Relaxed surfaces of Cd4GeSi3SbAs7 (P1)

Miller indices refer to the conventional cell with roughly a = 6.0 Å, b = 6.0 Å, c = 11.1 Å, alpha = 89.9°, beta = 90.5°, gamma = 90.0°. A slab's termination, or an adsorbate's site, needn't be the most stable one. Unless it was free, the lattice is the bulk crystal's, which may come from another functional.

A (110) slab (21 As, 12 Cd, 3 Ge, 3 Sb and 9 Si atoms), relaxed in r2SCAN+rVV10 with the first 16 atoms held:
48
Lattice="8.4435 0 0 -0.0803 11.0898 0 0 0 25.2867" pbc="T T F"
As 7.244 2.818 11.409
As 3.023 8.179 11.459
Ge 5.27 1.392 11.552
Si 1.074 6.842 11.595
Cd 5.299 6.833 11.614
Cd 1.042 1.446 11.727
As 3.292 2.821 11.737
As 7.577 8.178 11.81
As 1.257 5.489 13.536
Si 3.201 4.138 13.694
Cd 7.407 4.161 13.688
Si 7.444 9.529 13.748
Sb 5.357 10.972 13.659
Cd 3.03 9.492 13.755
As 0.868 10.973 13.836
As 5.127 5.486 13.878
As 3.07 3.034 6.87
As 7.185 8.351 6.916
As 7.588 3.091 7.387
As 3.447 8.438 7.473
Cd 5.224 1.815 7.771
Ge 1.253 1.912 7.781
Cd 1.001 7.314 7.798
Si 5.476 7.292 7.918
As 5.394 5.458 9.343
Cd 3.098 4.052 9.37
Cd 7.147 9.392 9.434
Sb 1.03 10.969 9.374
Si 7.388 4.165 9.466
Si 3.177 9.571 9.518
As 5.06 11.006 9.612
As 0.89 5.493 9.691
As 3.059 2.735 15.583
As 7.268 8.152 15.638
Ge 1.045 1.36 15.812
Si 5.299 6.838 15.82
Cd 1.017 6.684 15.933
As 7.451 2.738 15.955
Cd 5.218 1.248 16.125
As 3.305 8.132 16.055
Si 7.605 4.556 17.388
Cd 3.13 4.542 17.491
Si 3.448 9.977 17.462
Cd 7.311 9.92 17.568
As 5.573 5.694 17.861
Sb 1.385 0.146 18.129
As 0.884 5.584 18.408
As 5.14 11.033 18.489

A (110) slab (21 As, 12 Cd, 3 Ge, 3 Sb and 9 Si atoms), relaxed in r2SCAN+rVV10 with the first 16 atoms held:
48
Lattice="8.4435 0 0 -0.0803 11.0898 0 0 0 25.31" pbc="T T F"
As 5.457 5.513 11.409
Sb 1.113 10.996 11.532
Cd 3.163 4.184 11.561
Si 7.401 4.161 11.567
Cd 7.229 9.516 11.628
Si 3.2 9.552 11.621
As 5.068 10.997 11.709
As 0.883 5.509 11.751
As 7.244 2.818 13.5
As 3.023 8.179 13.55
Ge 5.27 1.392 13.644
Si 1.074 6.842 13.687
Cd 5.299 6.833 13.705
Cd 1.042 1.446 13.819
As 3.292 2.821 13.829
As 7.577 8.178 13.901
Sb 5.405 0.094 6.698
As 1.248 5.678 6.934
As 0.782 0.119 7.371
As 4.997 5.774 7.41
Cd 7.426 4.623 7.776
Cd 3.051 10.002 7.795
Si 2.99 4.618 7.898
Si 7.166 10.057 7.897
As 3.12 2.763 9.277
As 7.255 8.203 9.308
Cd 5.346 1.193 9.362
Ge 1.054 1.443 9.409
Cd 1.113 6.777 9.404
Si 5.279 6.885 9.461
As 7.471 2.79 9.655
As 3.332 8.21 9.711
As 1.243 5.464 15.572
Si 3.2 4.152 15.789
Sb 5.374 10.986 15.762
Cd 7.474 4.026 15.873
Si 7.466 9.53 15.859
As 5.184 5.45 15.986
Cd 3.133 9.363 15.952
As 0.953 10.921 15.983
Ge 0.911 1.763 17.427
Si 5.091 7.274 17.408
Cd 5.37 1.954 17.62
Cd 1.122 7.184 17.555
As 2.946 3.059 17.854
As 7.149 8.373 17.897
As 7.634 3.01 18.375
As 3.352 8.276 18.438

A (012) slab (21 As, 12 Cd, 3 Ge, 3 Sb and 9 Si atoms), relaxed in r2SCAN+rVV10 with the first 16 atoms held:
48
Lattice="5.9841 0 0 -0.0915 16.2602 0 0 0 24.8097" pbc="T T F"
Sb -0.047 13.04 11.25
Cd 4.466 6.875 11.323
As 0.231 8.87 11.304
Cd 4.36 10.777 11.337
As 5.712 0.881 11.423
Si 4.455 2.877 11.383
Ge 4.327 15.072 11.403
As 5.946 4.698 11.529
As 2.96 2.882 13.225
As 2.737 6.703 13.323
Si 1.498 8.729 13.297
Cd 1.445 0.711 13.435
Si 1.457 4.713 13.352
As 2.878 10.636 13.495
As 3.049 14.936 13.485
Cd 1.452 12.84 13.56
Sb 0.2 1.274 6.66
As 0.505 13.182 7.036
As 5.789 5.224 7.17
As 0.126 8.895 7.378
Cd 4.933 15.184 7.708
Ge 4.881 3.099 7.797
Cd 4.907 11.255 7.758
Si 4.806 7.118 8.05
Si 1.45 13.082 9.146
As 2.851 7.158 9.206
Cd 1.329 0.835 9.268
Cd 1.441 4.913 9.319
Si 1.472 9.108 9.3
As 2.756 11.068 9.255
As 3.136 2.893 9.439
As 2.878 14.997 9.389
As 0.202 4.635 15.336
Cd 4.425 2.665 15.439
Sb -0.029 8.71 15.388
Si 4.374 14.756 15.433
Cd 4.213 6.536 15.529
As 5.642 12.791 15.509
As 5.834 0.442 15.572
Ge 4.278 10.74 15.554
Si 1.815 0.498 16.706
Si 1.926 4.478 16.895
Cd 1.748 12.58 17.081
Cd 2.106 8.454 17.216
As 3.012 14.951 17.356
As 2.782 2.422 17.582
As 3.362 10.669 17.77
As 3.09 6.089 17.932

A (1-10) slab (21 As, 12 Cd, 3 Ge, 3 Sb and 9 Si atoms), relaxed in r2SCAN+rVV10 with the first 16 atoms held:
48
Lattice="8.4373 0 0 -0.0619 11.0899 0 0 0 25.2886" pbc="T T F"
As 7.136 5.527 11.412
Sb 3.01 11.011 11.494
Ge 0.956 1.42 11.64
Cd 5.349 1.475 11.646
Cd 0.987 6.861 11.572
Si 5.187 6.87 11.575
As 3.258 5.528 11.766
As 7.404 11.015 11.762
As 5.385 8.222 13.506
As 1.122 2.865 13.609
Si 7.314 9.584 13.64
Si 3.071 4.193 13.7
Cd 7.284 4.216 13.716
As 0.813 8.222 13.838
Cd 3.102 9.549 13.833
As 5.011 2.862 13.877
Sb 7.223 10.821 6.702
As 2.907 5.341 6.927
As 7.594 5.271 7.415
As 3.314 10.787 7.416
Cd 1.063 0.962 7.831
Cd 5.163 6.414 7.77
Ge 5.416 0.93 7.897
Si 1.177 6.41 7.9
As 1.085 8.269 9.285
As 5.325 2.84 9.366
Cd 3.024 4.264 9.413
Si 3.099 9.538 9.402
Cd 7.249 9.771 9.395
Si 7.302 4.153 9.464
As 0.806 2.82 9.676
As 5.068 8.237 9.659
As 2.908 5.573 15.582
Sb 7.21 11.05 15.711
Si 0.947 6.877 15.796
Ge 5.131 1.438 15.879
Cd 5.111 7.019 15.89
As 3.141 -0.001 16.048
Cd 1.023 1.649 15.982
As 7.397 5.588 16.011
Si 7.495 3.764 17.438
Si 3.229 9.207 17.408
Cd 3.049 3.859 17.576
Cd 7.221 9.063 17.636
As 1.246 7.984 17.851
As 5.453 2.675 17.968
As 0.809 2.753 18.443
As 4.914 8.063 18.381

A (01-2) slab (21 As, 12 Cd, 3 Ge, 3 Sb and 9 Si atoms), relaxed in r2SCAN+rVV10 with the first 16 atoms held:
48
Lattice="5.9841 0 0 -0.1091 16.2792 0 0 0 24.7887" pbc="T T F"
As 5.703 11.684 11.245
Si 1.553 1.415 11.341
Sb 0.04 7.444 11.292
Cd 1.539 9.763 11.329
Cd 1.436 13.702 11.272
As 0.323 3.436 11.393
Si 1.589 5.434 11.394
As -0.052 15.877 11.484
As 3.056 1.418 13.176
Ge 4.41 11.81 13.31
As 3.132 13.897 13.298
Si 4.442 15.861 13.311
Cd 4.557 3.596 13.382
As 2.828 5.603 13.412
Cd 4.448 7.691 13.544
As 2.966 9.854 13.532
Sb 5.816 2.922 6.683
As 5.444 7.342 6.973
As 0.16 15.382 7.146
As 5.794 11.679 7.346
Cd 0.961 5.318 7.69
Cd 1.006 9.299 7.694
Si 1.109 1.156 7.822
Si 1.112 13.46 8.028
Ge 4.467 7.444 9.161
As 3.127 9.525 9.233
As 3.077 13.421 9.164
Cd 4.661 3.435 9.263
Si 4.441 11.459 9.262
Cd 4.467 15.675 9.264
As 2.835 1.379 9.372
As 2.968 5.485 9.439
As 5.737 15.92 15.269
Cd 1.575 1.648 15.377
Si 1.528 5.803 15.384
Sb 0.018 11.781 15.436
As 0.148 3.864 15.526
As 0.292 7.793 15.472
Si 1.637 9.771 15.54
Cd 1.692 14.011 15.521
Si 4.175 3.812 16.675
Ge 3.992 16.07 16.917
Cd 4.16 7.967 17.009
Cd 3.804 12.068 17.178
As 2.884 5.618 17.311
As 3.175 1.919 17.554
As 2.517 9.857 17.68
As 2.79 14.39 17.951

A (10-2) slab (21 As, 12 Cd, 3 Ge, 3 Sb and 9 Si atoms), relaxed in r2SCAN+rVV10 with the first 16 atoms held:
48
Lattice="5.9524 0 0 -0.0043 16.2428 0 0 0 24.9103" pbc="T T F"
As 1.411 1.397 11.276
Ge 2.911 3.314 11.435
As 1.631 5.391 11.541
As 1.17 13.446 11.522
Cd 2.902 15.459 11.459
Cd 2.904 11.438 11.575
Si 2.892 7.386 11.655
As 1.43 9.241 11.784
Cd 0.06 1.003 13.519
As 4.39 7.41 13.497
Si 5.869 13.276 13.529
Sb 4.291 3.159 13.629
Cd 0.055 5.321 13.635
Si 5.867 9.257 13.601
As 4.635 11.267 13.56
As 4.423 15.141 13.604
As 1.235 5.813 6.91
As 0.902 1.488 7.221
As 1.545 9.787 7.192
As 1.249 13.432 7.584
Cd 2.398 3.566 7.783
Ge 2.376 7.604 7.814
Cd 2.486 15.8 7.928
Si 2.574 11.626 8.163
Si 5.94 1.389 9.347
Cd 0.138 5.323 9.34
As 4.474 11.712 9.435
As 4.44 3.254 9.477
Sb 4.298 7.487 9.538
Cd 0.118 9.618 9.485
Si 5.866 13.655 9.52
As 4.623 15.637 9.45
As 1.389 13.29 15.4
As 1.613 0.982 15.643
As 1.196 9.132 15.569
Si 2.865 2.961 15.73
Cd 2.954 7.16 15.733
Cd 2.992 11.183 15.675
Ge 2.984 15.173 15.65
As 1.531 4.939 15.839
Si 5.509 5.008 16.972
Si 5.396 8.983 17.095
Cd 5.453 12.912 17.239
Cd 5.526 0.843 17.28
As 4.242 3.189 17.646
As 4.597 6.942 17.878
As 4.243 10.664 18.01
Sb 3.876 15.028 18.104

A (110) slab (35 As, 20 Cd, 5 Ge, 5 Sb and 15 Si atoms), relaxed in r2SCAN+rVV10 with the first 32 atoms held:
80
Lattice="8.4435 0 0 -0.0803 11.0898 0 0 0 33.7238" pbc="T T F"
As 1.257 5.489 13.536
Si 3.201 4.138 13.694
Cd 7.407 4.161 13.688
Si 7.444 9.529 13.748
Sb 5.357 10.972 13.659
Cd 3.03 9.492 13.755
As 0.868 10.973 13.836
As 5.127 5.486 13.878
As 3.044 2.795 15.627
As 7.267 8.155 15.677
Ge 1.07 1.369 15.771
Cd 1.1 6.809 15.832
Si 5.318 6.818 15.814
Cd 5.286 1.423 15.946
As 7.536 2.798 15.956
As 3.378 8.155 16.029
As 5.502 5.466 17.754
Cd 3.207 4.137 17.907
Si 7.445 4.115 17.913
Sb 1.158 10.949 17.877
Si 3.245 9.505 17.967
Cd 7.274 9.469 17.974
As 0.928 5.463 18.097
As 5.113 10.95 18.054
As 7.288 2.772 19.846
As 3.067 8.132 19.896
Ge 5.315 1.345 19.989
Si 1.119 6.795 20.033
Cd 5.344 6.786 20.051
Cd 1.087 1.399 20.164
As 3.337 2.775 20.174
As 7.622 8.132 20.247
As 3.087 3.076 6.868
As 7.198 8.34 6.902
As 7.601 3.136 7.396
As 3.466 8.446 7.461
Cd 5.239 1.857 7.769
Ge 1.266 1.956 7.77
Cd 1.018 7.323 7.797
Si 5.489 7.297 7.921
Sb 1.043 10.978 9.319
Cd 3.111 4.086 9.374
As 5.409 5.486 9.378
Cd 7.147 9.421 9.398
Si 7.406 4.194 9.485
Si 3.196 9.596 9.495
As 5.074 11.039 9.598
As 0.907 5.522 9.706
As 7.271 2.833 11.419
As 3.021 8.23 11.449
Ge 5.299 1.403 11.557
Si 1.096 6.862 11.62
Cd 1.038 1.404 11.685
As 3.296 2.81 11.722
Cd 5.282 6.874 11.656
As 7.589 8.207 11.778
As 1.304 5.446 22.002
Si 3.26 4.09 22.122
Cd 7.428 4.12 22.109
Si 7.512 9.515 22.148
Sb 5.419 10.964 22.143
Cd 3.072 9.479 22.166
As 5.168 5.472 22.318
As 0.924 10.97 22.312
As 3.113 2.714 24.034
As 7.323 8.147 24.054
Ge 1.095 1.346 24.287
Si 5.356 6.832 24.254
As 7.501 2.728 24.401
Cd 1.064 6.682 24.383
As 3.358 8.122 24.48
Cd 5.269 1.244 24.609
Si 7.654 4.55 25.831
Cd 3.184 4.536 25.927
Si 3.497 9.952 25.908
Cd 7.365 9.89 26.006
As 5.624 5.691 26.296
Sb 1.435 0.117 26.595
As 0.938 5.571 26.853
As 5.194 10.992 26.946
